Relaxed point defects in Ba2Al2Se5 (Pbca)

Each is one defect in a periodic cell, named by the atoms that it adds and removes. Nearby atoms may have rearranged, and its site needn't be the most stable one. Unless it was free, the lattice is the bulk crystal's, which may come from another functional.

Al in place of one Se atom (Al17Ba16Se39, charge +1), loosely relaxed in r2SCAN+rVV10:
72
Lattice="-11.9599 0 0 0 0 -12.8673 0 -13.3823 0" pbc="T T T"
Se -3.084 -10.694 -12.567
Se -2.779 -4.067 -12.575
Ba -5.987 -4.075 -12.511
Ba -11.838 -10.779 -12.446
Al -3.365 -13.014 -12.317
Al -2.62 -6.394 -12.311
Se -0.72 -7.571 -11.351
Se -8.939 -12.677 -11.259
Se -8.897 -6.012 -11.313
Se -4.698 -6.995 -11.168
Se -5.192 -0.768 -11.242
Se -1.237 -0.278 -11.248
Al -11.113 -6.041 -10.346
Al -6.743 -12.589 -10.228
Se -5.902 -10.417 -10.106
Se -11.859 -3.871 -10.078
Ba -8.78 -9.024 -10.038
Ba -8.951 -2.434 -9.749
Ba -2.831 -9.27 -9.472
Ba -2.926 -2.578 -9.484
Se -5.908 -3.763 -9.224
Al -0.822 -12.841 -9.024
Se -11.576 -10.781 -9.03
Al -5.149 -5.962 -8.987
Se -10.679 -7.039 -8.154
Se -3.017 -12.697 -8.073
Se -2.914 -6.088 -8.081
Se -7.575 -13.243 -8.024
Se -6.733 -7.457 -7.994
Se -11.522 -1.173 -7.969
Al -9.295 -11.282 -7.521
Al -8.616 -6.354 -7.001
Ba -5.945 -10.603 -6.822
Ba -0.098 -4.227 -6.791
Se -8.82 -4.033 -6.715
Al -10.607 -13.086 -6.323
Se -3.035 -9.368 -6.152
Ba -6.135 -2.336 -6.173
Se -2.901 -2.681 -6.135
Ba -11.744 -9.224 -6.026
Al -3.28 -7.037 -5.889
Al -2.706 -0.367 -5.926
Se -5.164 -5.874 -4.96
Se -0.737 -12.677 -4.878
Se -4.726 -12.971 -4.798
Se -8.956 -7.368 -4.835
Se -1.201 -6.426 -4.741
Se -9.134 -0.71 -4.691
Al -6.717 -7.354 -3.899
Se -6.026 -9.569 -3.665
Al -11.239 -0.807 -3.584
Se -0.047 -2.971 -3.543
Ba -8.961 -10.868 -3.388
Ba -8.971 -4.122 -3.39
Ba -2.983 -10.774 -3.033
Ba -3.059 -4.152 -3.049
Se -5.968 -2.807 -2.894
Se -0.011 -9.596 -2.791
Al -5.204 -0.629 -2.616
Al -0.743 -7.389 -2.549
Se -7.137 -6.344 -1.715
Se -6.765 -12.524 -1.551
Se -2.98 -7.329 -1.639
Se -3.006 -0.591 -1.634
Se -10.757 -13.078 -1.533
Se -11.136 -5.89 -1.537
Al -9.231 -6.998 -0.623
Al -8.585 -0.317 -0.517
Se -9.079 -9.331 -0.414
Ba -5.849 -9.218 -0.39
Se -8.756 -2.632 -0.255
Ba -0.002 -2.646 -0.287

Al in place of one Se atom (Al17Ba16Se39, charge +3), loosely relaxed in r2SCAN+rVV10:
72
Lattice="-11.9599 0 0 0 0 -12.8673 0 -13.3823 0" pbc="T T T"
Al -7.539 -0.468 -12.823
Se -3.16 -10.732 -12.56
Se -2.771 -4.047 -12.569
Ba -11.892 -10.931 -12.549
Ba -6.002 -4.241 -12.509
Al -3.302 -13.03 -12.326
Al -2.643 -6.385 -12.291
Se -0.759 -7.545 -11.358
Se -5.337 -0.777 -11.445
Se -8.965 -6.048 -11.251
Se -8.881 -12.74 -11.179
Se -4.727 -7.021 -11.161
Se -1.243 -0.392 -11.191
Al -11.175 -6.05 -10.296
Al -6.739 -12.598 -10.122
Se -5.976 -10.435 -10.019
Se -11.872 -3.833 -9.977
Ba -8.97 -9.23 -9.841
Ba -8.894 -2.616 -9.73
Ba -2.934 -9.245 -9.461
Ba -2.982 -2.672 -9.495
Se -0.006 -10.617 -9.233
Se -5.928 -3.833 -9.241
Al -0.869 -12.737 -8.992
Al -5.207 -6.037 -8.979
Se -3.093 -12.796 -8.146
Se -10.72 -7.033 -8.112
Se -2.976 -6.075 -8.044
Se -7.09 -0.312 -8.014
Se -6.808 -7.484 -7.944
Se -11.164 -0.825 -7.709
Al -9.103 -12.955 -6.948
Al -8.661 -6.336 -6.95
Ba -5.98 -10.64 -6.758
Ba -0.095 -4.344 -6.791
Se -9.168 -10.658 -6.712
Se -8.853 -3.995 -6.67
Se -3.17 -9.346 -6.119
Ba -11.942 -9.208 -6.068
Ba -5.963 -2.709 -6.077
Se -2.75 -2.647 -6.142
Al -2.834 -0.329 -5.955
Al -3.363 -7.02 -5.861
Al -11.285 -0.871 -5.23
Se -0.969 -12.531 -4.851
Se -5.205 -5.849 -4.865
Se -4.84 -13.031 -4.829
Se -9.072 -7.238 -4.764
Se -1.269 -6.416 -4.713
Se -9.004 -0.522 -4.737
Al -6.838 -7.308 -3.869
Se -6.157 -9.517 -3.623
Se -0.005 -2.497 -3.628
Ba -9.078 -10.793 -3.335
Ba -8.99 -4.018 -3.334
Ba -3.193 -10.646 -3.027
Ba -2.977 -4.158 -3.021
Se -0.139 -9.614 -2.786
Se -5.911 -2.852 -2.788
Al -5.216 -0.651 -2.688
Al -0.83 -7.393 -2.522
Al -0.49 -0.101 -2.464
Se -7.275 -6.352 -1.676
Se -2.969 -0.648 -1.666
Se -6.688 -12.456 -1.648
Se -3.059 -7.309 -1.612
Se -11.206 -5.838 -1.582
Al -9.353 -7.003 -0.559
Se -9.199 -9.34 -0.306
Ba -5.98 -9.207 -0.322
Ba -11.832 -2.765 -0.181
Se -8.647 -2.501 -0.247

Al in place of one Se atom (Al17Ba16Se39, charge +5), loosely relaxed in r2SCAN+rVV10:
72
Lattice="-11.9599 0 0 0 0 -12.8673 0 -13.3823 0" pbc="T T T"
Al -7.546 -0.45 -12.844
Se -3.134 -10.776 -12.594
Ba -11.89 -10.76 -12.474
Se -2.794 -4.083 -12.515
Ba -6.057 -4.231 -12.426
Al -3.243 -13.037 -12.27
Al -2.641 -6.418 -12.211
Se -5.278 -0.788 -11.483
Se -0.72 -7.525 -11.302
Se -1.145 -0.397 -11.275
Se -8.843 -12.722 -11.177
Se -8.952 -6.004 -11.231
Se -4.727 -7.009 -11.1
Al -6.689 -12.576 -10.151
Al -11.143 -6.02 -10.241
Se -5.93 -10.416 -10.031
Se -11.856 -3.805 -9.924
Ba -8.933 -9.189 -9.834
Ba -8.884 -2.579 -9.701
Ba -2.939 -2.712 -9.543
Ba -2.914 -9.21 -9.445
Se 0 -10.609 -9.194
Se -5.899 -3.781 -9.17
Al -0.797 -12.753 -9.044
Al -5.192 -5.994 -8.929
Se -3.098 -12.873 -8.333
Se -10.698 -6.993 -8.072
Se -2.956 -5.971 -7.979
Se -7.028 -0.266 -8.028
Se -6.81 -7.441 -7.947
Se -11.128 -0.805 -7.684
Al -9.036 -12.904 -6.977
Al -8.646 -6.306 -6.914
Ba -6.009 -10.512 -6.776
Se -9.178 -10.62 -6.737
Ba -0.117 -4.33 -6.748
Se -8.881 -3.966 -6.621
Se -3.132 -9.347 -6.132
Ba -11.907 -9.129 -6.058
Ba -6.026 -2.666 -6.059
Al -2.976 -0.069 -6.097
Al -3.348 -7.021 -5.842
Se -2.744 -2.414 -5.628
Al -11.137 -0.777 -5.221
Se -1.02 -12.547 -4.855
Se -5.239 -5.85 -4.929
Se -4.908 -12.895 -4.834
Se -9.049 -7.249 -4.738
Se -8.893 -0.436 -4.737
Se -1.29 -6.395 -4.641
Al -6.814 -7.3 -3.845
Al -1.761 -1.186 -3.753
Se -6.078 -9.478 -3.609
Se -11.771 -2.497 -3.622
Ba -8.993 -10.696 -3.361
Ba -8.922 -4.117 -3.304
Ba -3.156 -10.614 -3.008
Se -0.086 -9.661 -2.797
Ba -3.205 -4.474 -2.836
Se -5.969 -2.842 -2.801
Al -5.28 -0.648 -2.723
Al -0.783 -7.447 -2.491
Se -3.001 -0.829 -1.747
Se -6.661 -12.43 -1.642
Se -7.205 -6.351 -1.641
Se -11.175 -5.874 -1.573
Se -2.998 -7.433 -1.51
Al -9.301 -6.993 -0.53
Se -9.153 -9.325 -0.297
Ba -5.939 -9.202 -0.3
Ba -11.821 -2.9 -0.16
Se -8.67 -2.471 -0.249

Al in place of one Se atom (Al17Ba16Se39, charge -1), relaxed in r2SCAN+rVV10:
72
Lattice="-11.9599 0 0 0 0 -12.8673 0 -13.3823 0" pbc="T T T"
Se -3.225 -10.746 -12.587
Se -2.759 -4.031 -12.584
Ba -0.021 -10.766 -12.532
Ba -5.965 -4.081 -12.53
Al -3.351 -13.081 -12.316
Al -2.639 -6.359 -12.329
Se -0.805 -7.509 -11.31
Se -5.137 -0.867 -11.279
Se -4.753 -6.979 -11.234
Se -8.936 -6.123 -11.207
Se -1.221 -0.264 -11.226
Al -9.269 -12.393 -11.13
Al -6.867 -12.741 -10.309
Al -11.166 -6.032 -10.289
Se -11.846 -3.816 -10.069
Se -6.02 -10.524 -10.033
Ba -8.838 -2.624 -9.843
Ba -9.009 -9.247 -9.742
Ba -3.072 -9.259 -9.484
Ba -2.928 -2.551 -9.503
Se -0.155 -10.423 -9.184
Se -5.863 -3.839 -9.229
Al -0.786 -12.651 -9.036
Al -5.18 -6.045 -9.009
Se -11.047 -0.754 -8.183
Se -3.021 -12.788 -8.111
Se -10.738 -6.957 -8.057
Se -2.959 -6.099 -8.068
Se -7.147 -0.348 -8.02
Se -6.747 -7.52 -7.942
Al -9.248 -13.055 -7.004
Al -8.611 -6.36 -6.967
Ba -5.962 -10.839 -6.798
Ba -11.951 -4.083 -6.79
Se -9.16 -10.73 -6.672
Se -8.753 -4.03 -6.737
Se -2.786 -2.657 -6.163
Se -3.201 -9.356 -6.119
Ba -11.947 -9.265 -6.094
Ba -5.984 -2.599 -6.062
Al -3.331 -7.028 -5.879
Al -2.686 -0.322 -5.916
Se -0.801 -12.56 -5.006
Se -5.174 -5.871 -4.861
Se -4.77 -13.088 -4.762
Se -8.976 -7.289 -4.78
Se -1.222 -6.377 -4.79
Se -8.996 -0.653 -4.821
Al -11.232 -0.675 -3.899
Al -6.755 -7.376 -3.839
Se -11.91 -2.899 -3.652
Se -6.052 -9.582 -3.609
Ba -8.942 -4.117 -3.369
Ba -8.995 -10.9 -3.341
Ba -3.007 -10.835 -3.054
Ba -2.956 -4.103 -3.052
Se -0.054 -9.555 -2.831
Se -5.918 -2.867 -2.8
Al -0.765 -7.353 -2.586
Al -5.245 -0.646 -2.525
Se -10.837 -13.116 -1.734
Se -2.991 -7.297 -1.65
Se -2.991 -0.613 -1.655
Se -7.194 -6.405 -1.633
Se -6.84 -12.59 -1.461
Se -11.148 -5.881 -1.528
Al -9.294 -7.051 -0.534
Ba -0.01 -2.541 -0.357
Al -8.77 -0.365 -0.378
Se -9.169 -9.394 -0.262
Ba -5.984 -9.312 -0.311
Se -8.8 -2.75 -0.3

Al in place of one Se atom (Al17Ba16Se39, charge -3), relaxed in r2SCAN+rVV10:
72
Lattice="-11.9599 0 0 0 0 -12.8673 0 -13.3823 0" pbc="T T T"
Se -3.204 -10.747 -12.587
Se -2.71 -4.016 -12.597
Ba -11.914 -10.853 -12.543
Ba -5.953 -4.015 -12.531
Al -3.412 -13.09 -12.306
Al -2.626 -6.344 -12.332
Se -0.804 -7.526 -11.318
Se -4.747 -6.978 -11.256
Se -5.21 -0.849 -11.281
Se -8.949 -6.102 -11.221
Se -1.277 -0.292 -11.234
Al -9.598 -12.702 -10.885
Al -7.146 -12.718 -10.462
Al -11.166 -6.04 -10.295
Se -6.033 -10.584 -10.043
Se -11.888 -3.842 -10.041
Ba -9.021 -9.381 -9.832
Ba -8.916 -2.524 -9.846
Ba -3.082 -9.318 -9.512
Ba -2.965 -2.525 -9.522
Se -0.159 -10.453 -9.182
Se -5.887 -3.853 -9.232
Al -0.652 -12.737 -9.07
Al -5.195 -6.056 -9.029
Se -2.953 -12.786 -8.153
Se -10.714 -6.996 -8.078
Se -2.969 -6.131 -8.092
Se -6.769 -7.541 -7.983
Se -7.132 -0.344 -8.018
Se -11.206 -0.877 -7.825
Al -9.23 -13.125 -7.005
Al -8.608 -6.369 -6.973
Ba -5.982 -10.87 -6.823
Ba -11.944 -4.101 -6.781
Se -9.177 -10.783 -6.667
Se -8.744 -4.043 -6.712
Se -2.776 -2.656 -6.188
Se -3.206 -9.371 -6.129
Ba -11.941 -9.299 -6.106
Ba -5.98 -2.57 -6.084
Al -2.648 -0.31 -5.966
Al -3.333 -7.043 -5.899
Se -0.838 -12.523 -4.942
Se -5.154 -5.865 -4.877
Se -4.719 -13.075 -4.806
Se -8.969 -7.283 -4.775
Se -1.226 -6.394 -4.806
Se -8.961 -0.655 -4.781
Al -11.22 -0.639 -3.89
Al -6.747 -7.348 -3.836
Se -6.043 -9.553 -3.623
Se -11.901 -2.865 -3.647
Ba -8.97 -10.916 -3.326
Ba -8.913 -4.035 -3.34
Ba -2.908 -4.075 -3.05
Ba -3.02 -10.844 -3.031
Se -0.061 -9.54 -2.837
Se -5.849 -2.856 -2.841
Al -0.759 -7.338 -2.587
Al -5.189 -0.624 -2.566
Se -10.801 -13.087 -1.745
Se -2.985 -7.276 -1.658
Se -7.163 -6.361 -1.644
Se -11.169 -5.819 -1.554
Se -2.956 -0.611 -1.644
Se -6.736 -12.553 -1.513
Al -9.297 -6.979 -0.572
Se -8.681 -2.642 -0.357
Ba -6.026 -9.373 -0.293
Se -9.205 -9.3 -0.346
Ba -11.832 -2.444 -0.291
Al -8.689 -0.174 -0.137

Al in place of one Se atom (Al17Ba16Se39, charge +2, atomic moments summing to 0.4 μB), loosely relaxed in r2SCAN+rVV10:
72
Lattice="-11.9599 0 0 0 0 -12.8673 0 -13.3823 0" pbc="T T T"
Al -7.533 -0.457 -12.827
Ba -11.914 -10.936 -12.598
Se -3.183 -10.698 -12.583
Ba -6.001 -4.24 -12.5
Se -2.779 -4.025 -12.528
Al -3.33 -13.003 -12.361
Al -2.654 -6.365 -12.282
Se -0.776 -7.528 -11.355
Se -5.345 -0.764 -11.449
Se -8.982 -6.057 -11.252
Se -8.886 -12.734 -11.198
Se -4.745 -7.013 -11.165
Se -1.286 -0.357 -11.226
Al -11.183 -6.064 -10.267
Al -6.755 -12.601 -10.119
Se -5.985 -10.437 -10.031
Se -11.878 -3.858 -9.91
Ba -8.976 -9.229 -9.844
Ba -8.9 -2.608 -9.702
Ba -2.961 -9.235 -9.476
Ba -2.953 -2.63 -9.45
Se -0.033 -10.521 -9.294
Se -5.908 -3.816 -9.232
Al -0.817 -12.681 -9.055
Al -5.204 -6.027 -8.975
Se -3.038 -12.774 -8.14
Se -10.709 -7.042 -8.092
Se -2.979 -6.074 -8.037
Se -11.109 -0.718 -7.971
Se -7.107 -0.289 -8.007
Se -6.799 -7.485 -7.946
Al -9.182 -12.959 -6.971
Al -8.648 -6.336 -6.943
Ba -5.991 -10.66 -6.762
Se -9.168 -10.65 -6.718
Ba -0.067 -4.307 -6.741
Se -8.822 -4.001 -6.665
Se -3.187 -9.341 -6.13
Ba -11.954 -9.233 -6.086
Ba -5.969 -2.681 -6.062
Se -2.739 -2.645 -6.099
Al -3.369 -7.014 -5.853
Al -2.771 -0.316 -5.947
Al -11.356 -1.245 -5.324
Se -0.859 -12.641 -4.88
Se -4.82 -13.039 -4.85
Se -9.074 -7.236 -4.762
Se -5.206 -5.847 -4.849
Se -9.079 -0.59 -4.792
Se -1.272 -6.417 -4.716
Al -6.845 -7.309 -3.865
Se -6.165 -9.525 -3.628
Ba -9.108 -10.867 -3.365
Ba -9.016 -3.978 -3.324
Se -0.035 -2.495 -3.256
Ba -3.16 -10.692 -3.06
Ba -2.95 -4.135 -2.991
Se -0.141 -9.599 -2.807
Se -5.908 -2.846 -2.781
Al -5.206 -0.64 -2.694
Al -0.838 -7.385 -2.525
Al -0.377 -0.116 -2.465
Se -6.703 -12.455 -1.669
Se -7.274 -6.34 -1.67
Se -2.984 -0.608 -1.677
Se -3.063 -7.294 -1.601
Se -11.205 -5.854 -1.572
Al -9.353 -7.014 -0.566
Se -9.197 -9.351 -0.319
Ba -5.979 -9.197 -0.35
Se -8.628 -2.501 -0.223
Ba -11.811 -2.768 -0.063

Al in place of one Se atom (Al17Ba16Se39, charge +4, atomic moments summing to 0.4 μB), loosely relaxed in r2SCAN+rVV10:
72
Lattice="-11.9599 0 0 0 0 -12.8673 0 -13.3823 0" pbc="T T T"
Al -7.533 -0.451 -12.82
Se -3.156 -10.731 -12.575
Se -2.778 -4.056 -12.562
Ba -11.902 -10.828 -12.498
Ba -6.012 -4.245 -12.485
Al -3.288 -13.011 -12.268
Al -2.65 -6.393 -12.275
Se -0.749 -7.544 -11.358
Se -5.321 -0.778 -11.442
Se -8.961 -6.034 -11.258
Se -8.87 -12.736 -11.169
Se -4.728 -7.024 -11.151
Se -1.202 -0.383 -11.222
Al -11.16 -6.057 -10.288
Al -6.725 -12.592 -10.118
Se -5.95 -10.434 -10.023
Se -11.864 -3.841 -9.946
Ba -8.935 -9.224 -9.844
Ba -8.879 -2.616 -9.711
Ba -2.97 -2.677 -9.493
Ba -2.929 -9.226 -9.45
Se -11.956 -10.604 -9.212
Se -5.917 -3.829 -9.229
Al -0.85 -12.73 -9.01
Al -5.198 -6.034 -8.971
Se -3.081 -12.8 -8.173
Se -10.694 -7.036 -8.115
Se -2.963 -6.069 -8.043
Se -7.067 -0.308 -8.008
Se -6.799 -7.477 -7.938
Se -11.16 -0.816 -7.702
Al -9.076 -12.948 -6.95
Al -8.647 -6.327 -6.941
Ba -5.974 -10.61 -6.771
Ba -0.096 -4.38 -6.799
Se -9.163 -10.655 -6.72
Se -8.866 -3.985 -6.65
Se -3.151 -9.344 -6.121
Ba -11.921 -9.172 -6.068
Ba -5.963 -2.73 -6.088
Se -2.737 -2.656 -6.119
Al -2.871 -0.348 -5.998
Al -3.353 -7.017 -5.864
Al -11.252 -0.848 -5.251
Se -0.997 -12.533 -4.858
Se -5.203 -5.847 -4.88
Se -4.835 -13.005 -4.839
Se -9.073 -7.237 -4.76
Se -1.265 -6.416 -4.694
Se -8.997 -0.51 -4.723
Al -6.837 -7.29 -3.872
Se -6.147 -9.492 -3.63
Se -0.024 -2.45 -3.577
Ba -9.049 -10.737 -3.358
Ba -8.97 -4.033 -3.324
Ba -3.217 -10.577 -3.034
Ba -3.016 -4.223 -3.001
Se -0.134 -9.644 -2.785
Se -5.921 -2.848 -2.793
Al -5.279 -0.638 -2.733
Al -0.882 -0.331 -2.711
Al -0.82 -7.416 -2.515
Se -7.256 -6.34 -1.674
Se -6.685 -12.436 -1.649
Se -3.047 -7.331 -1.597
Se -11.195 -5.853 -1.597
Se -3.022 -0.722 -1.624
Al -9.334 -6.998 -0.563
Se -9.187 -9.333 -0.313
Ba -5.977 -9.194 -0.316
Se -8.648 -2.477 -0.251
Ba -11.811 -2.875 -0.127

Al in place of one Se atom (Al17Ba16Se39, charge -2, atomic moments summing to 0.3 μB), relaxed in r2SCAN+rVV10:
72
Lattice="-11.9599 0 0 0 0 -12.8673 0 -13.3823 0" pbc="T T T"
Se -3.207 -10.748 -12.582
Se -2.735 -4.024 -12.594
Ba -11.945 -10.823 -12.53
Ba -5.965 -4.049 -12.528
Al -3.372 -13.087 -12.306
Al -2.63 -6.353 -12.332
Se -0.799 -7.519 -11.317
Se -5.164 -0.858 -11.278
Se -4.748 -6.979 -11.246
Se -8.936 -6.115 -11.215
Se -1.245 -0.284 -11.217
Al -9.422 -12.598 -11.005
Al -6.982 -12.724 -10.381
Al -11.16 -6.033 -10.298
Se -11.864 -3.826 -10.066
Se -6.016 -10.546 -10.033
Ba -8.903 -2.499 -9.858
Ba -9.014 -9.337 -9.79
Ba -3.069 -9.286 -9.497
Ba -2.953 -2.546 -9.511
Se -0.157 -10.452 -9.178
Se -5.894 -3.839 -9.236
Al -0.736 -12.704 -9.028
Al -5.195 -6.042 -9.024
Se -3.003 -12.787 -8.124
Se -10.724 -6.983 -8.077
Se -2.97 -6.109 -8.084
Se -6.764 -7.527 -7.97
Se -7.142 -0.337 -8.016
Se -11.171 -0.837 -7.93
Al -9.247 -13.095 -6.995
Al -8.613 -6.357 -6.978
Ba -5.976 -10.852 -6.807
Ba -11.95 -4.093 -6.792
Se -9.174 -10.76 -6.67
Se -8.752 -4.028 -6.74
Se -2.783 -2.657 -6.172
Se -3.203 -9.36 -6.126
Ba -11.942 -9.285 -6.097
Ba -5.985 -2.581 -6.079
Al -3.332 -7.031 -5.891
Al -2.666 -0.317 -5.937
Se -0.828 -12.538 -4.952
Se -5.166 -5.864 -4.874
Se -4.743 -13.08 -4.783
Se -8.971 -7.282 -4.783
Se -1.223 -6.387 -4.799
Se -8.971 -0.654 -4.792
Al -11.221 -0.653 -3.89
Al -6.751 -7.359 -3.84
Se -11.908 -2.877 -3.653
Se -6.05 -9.565 -3.616
Ba -8.928 -4.074 -3.366
Ba -8.985 -10.905 -3.338
Ba -2.933 -4.09 -3.054
Ba -3.014 -10.837 -3.039
Se -0.059 -9.55 -2.832
Se -5.88 -2.864 -2.824
Al -0.761 -7.347 -2.586
Al -5.208 -0.64 -2.552
Se -10.801 -13.099 -1.735
Se -2.988 -7.287 -1.655
Se -7.179 -6.382 -1.642
Se -2.967 -0.612 -1.646
Se -6.774 -12.571 -1.508
Se -11.155 -5.848 -1.545
Al -9.295 -7.012 -0.552
Se -9.191 -9.341 -0.311
Ba -6.006 -9.346 -0.301
Se -8.741 -2.703 -0.341
Ba -11.904 -2.489 -0.332
Al -8.697 -0.28 -0.281

Al in place of one Ba atom (Al17Ba15Se40, charge +1), relaxed in r2SCAN+rVV10:
72
Lattice="-11.9599 0 0 0 0 -12.8673 0 -13.3823 0" pbc="T T T"
Se -2.754 -10.637 -12.577
Ba -6.006 -4.164 -12.56
Se -2.798 -4.026 -12.586
Al -0.25 -9.757 -12.53
Al -3.107 -13.04 -12.368
Al -2.783 -6.342 -12.366
Se -0.84 -7.528 -11.451
Se -5.028 -0.763 -11.392
Se -1.159 -0.519 -11.296
Se -8.852 -12.79 -11.2
Se -4.77 -7.063 -11.172
Se -8.927 -6.197 -11.197
Al -6.64 -12.754 -10.307
Al -11.114 -6.108 -10.255
Se -11.92 -10.571 -10.088
Se -5.909 -10.537 -10.069
Se -11.889 -3.938 -10.081
Ba -8.928 -9.395 -9.784
Ba -8.945 -2.55 -9.826
Ba -2.956 -2.577 -9.502
Ba -2.912 -9.293 -9.427
Al -0.643 -12.723 -9.308
Se -5.919 -3.839 -9.281
Al -5.223 -6.042 -8.983
Se -2.78 -12.612 -8.151
Se -10.787 -7.131 -8.073
Se -7.148 -0.285 -8.075
Se -6.792 -7.548 -7.951
Se -2.998 -6.095 -8.034
Se -11.146 -0.768 -8.034
Al -9.285 -13.067 -6.993
Al -8.672 -6.423 -6.976
Ba -5.992 -10.774 -6.762
Ba -0.031 -4.142 -6.795
Se -9.254 -10.729 -6.746
Se -8.789 -4.091 -6.746
Se -2.747 -2.567 -6.197
Se -3.146 -9.366 -6.089
Ba -5.983 -2.6 -6.118
Al -2.552 -0.235 -5.955
Ba -11.914 -9.248 -5.833
Al -3.366 -7.038 -5.846
Se -4.71 -13.071 -4.854
Se -0.725 -12.482 -4.852
Se -9.03 -7.34 -4.766
Se -5.224 -5.889 -4.837
Se -8.935 -0.602 -4.796
Se -1.251 -6.403 -4.718
Al -6.798 -7.412 -3.828
Al -11.139 -0.631 -3.772
Se -11.87 -2.847 -3.675
Se -6.088 -9.613 -3.595
Ba -8.933 -4.143 -3.389
Ba -9.057 -10.866 -3.327
Ba -2.969 -4.011 -3.085
Ba -3.054 -10.878 -3.038
Se -5.93 -2.846 -2.837
Al -5.199 -0.641 -2.626
Al -0.93 -7.279 -2.47
Se -0.228 -9.524 -2.344
Se -3.191 -7.232 -1.669
Se -2.963 -0.572 -1.72
Se -10.778 -13.038 -1.57
Se -6.78 -12.547 -1.563
Se -7.322 -6.57 -1.577
Se -11.214 -5.841 -1.531
Al -9.459 -7.095 -0.489
Al -8.655 -0.315 -0.536
Ba -11.919 -2.662 -0.41
Ba -5.959 -9.394 -0.289
Se -8.741 -2.661 -0.298
Se -9.645 -9.453 -0.121
